Relaxed structures: F-43m InP(110) on F-43m NbFeSb(110)

1 cell of InP(110) on 1 of NbFeSb(110), with [1-10] along [1-10]; the film is strained by +0.4% and +0.4% in the plane and −0.2% along its normal. The learned potential PET-MAD placed the film on the substrate, for up to three pairs of terminations. DFT then relaxed up to 6 Å on each side of the interface, with the rest of the substrate held and the rest of the film rigid, and the same atoms of each slab alone.

The interface (11 Fe, 11 In, 11 Nb, 11 P and 11 Sb atoms), relaxed in r2SCAN+rVV10:
55
Lattice="4.1792 0 0 0 5.9102 0 0 0 57.6" pbc="T T F"
Sb 4.176 3.039 6.71
Nb 4.178 0.054 7.002
Fe 2.092 1.48 7.063
Nb 2.09 2.962 8.904
Sb 2.09 0.003 9.04
Fe 0 4.489 8.97
Sb 4.178 2.97 11.041
Nb 0.001 0.015 11.099
Fe 2.089 1.488 11.108
Sb 2.09 0 13.163
Nb 2.09 2.955 13.163
Fe 0 4.433 13.163
Nb 0 0 15.253
Fe 2.09 1.478 15.253
Sb 0 2.955 15.253
Sb 2.09 0 17.342
Nb 2.09 2.955 17.342
Fe 0 4.433 17.342
Nb 0 0 19.432
Fe 2.09 1.478 19.432
Sb 0 2.955 19.432
Sb 2.09 0 21.521
Nb 2.09 2.955 21.521
Fe 0 4.433 21.521
Nb 0 0.002 23.602
Fe 2.089 1.478 23.604
Sb 0 2.958 23.614
Nb 2.089 2.951 25.709
Fe 4.179 4.439 25.714
Sb 2.089 5.892 25.675
Fe 2.089 1.409 27.717
Nb 4.178 0.019 27.816
Sb 4.178 2.937 27.785
P 2.087 0.299 29.625
In 4.176 4.517 30.191
In 2.086 1.532 31.873
P 4.175 3.013 32.135
P 2.084 0.13 34.056
In 4.173 4.576 34.152
In 2.081 1.579 36.178
P 4.172 3.051 36.178
P 2.082 0.096 38.254
In 4.17 4.534 38.254
In 2.081 1.579 40.33
P 4.172 3.051 40.331
P 2.082 0.096 42.407
In 4.17 4.534 42.407
In 2.081 1.579 44.483
P 4.172 3.051 44.483
In 4.176 4.558 46.522
P 2.087 0.128 46.582
P 0.003 3.059 48.613
In 2.093 1.597 48.709
In 4.177 4.952 50.263
P 2.09 0.27 50.916

The strained slab of F-43m InP(110) alone (11 In and 11 P atoms), relaxed in r2SCAN+rVV10:
22
Lattice="4.1792 0 0 0 5.9102 0 0 0 34.56" pbc="T T F"
P 2.076 0.279 6.677
In 4.166 4.959 7.34
In 2.077 1.586 8.886
P 4.166 3.056 8.994
P 2.075 0.128 11.026
In 4.164 4.558 11.079
In 2.071 1.582 13.127
P 4.162 3.053 13.127
P 2.072 0.098 15.204
In 4.161 4.537 15.203
In 2.071 1.582 17.279
P 4.162 3.053 17.28
P 2.072 0.098 19.356
In 4.161 4.537 19.356
In 2.071 1.582 21.432
P 4.162 3.053 21.432
P 2.077 0.131 23.531
In 4.166 4.56 23.471
P 4.172 3.061 25.562
In 2.083 1.599 25.658
In 4.168 4.955 27.213
P 2.08 0.273 27.866
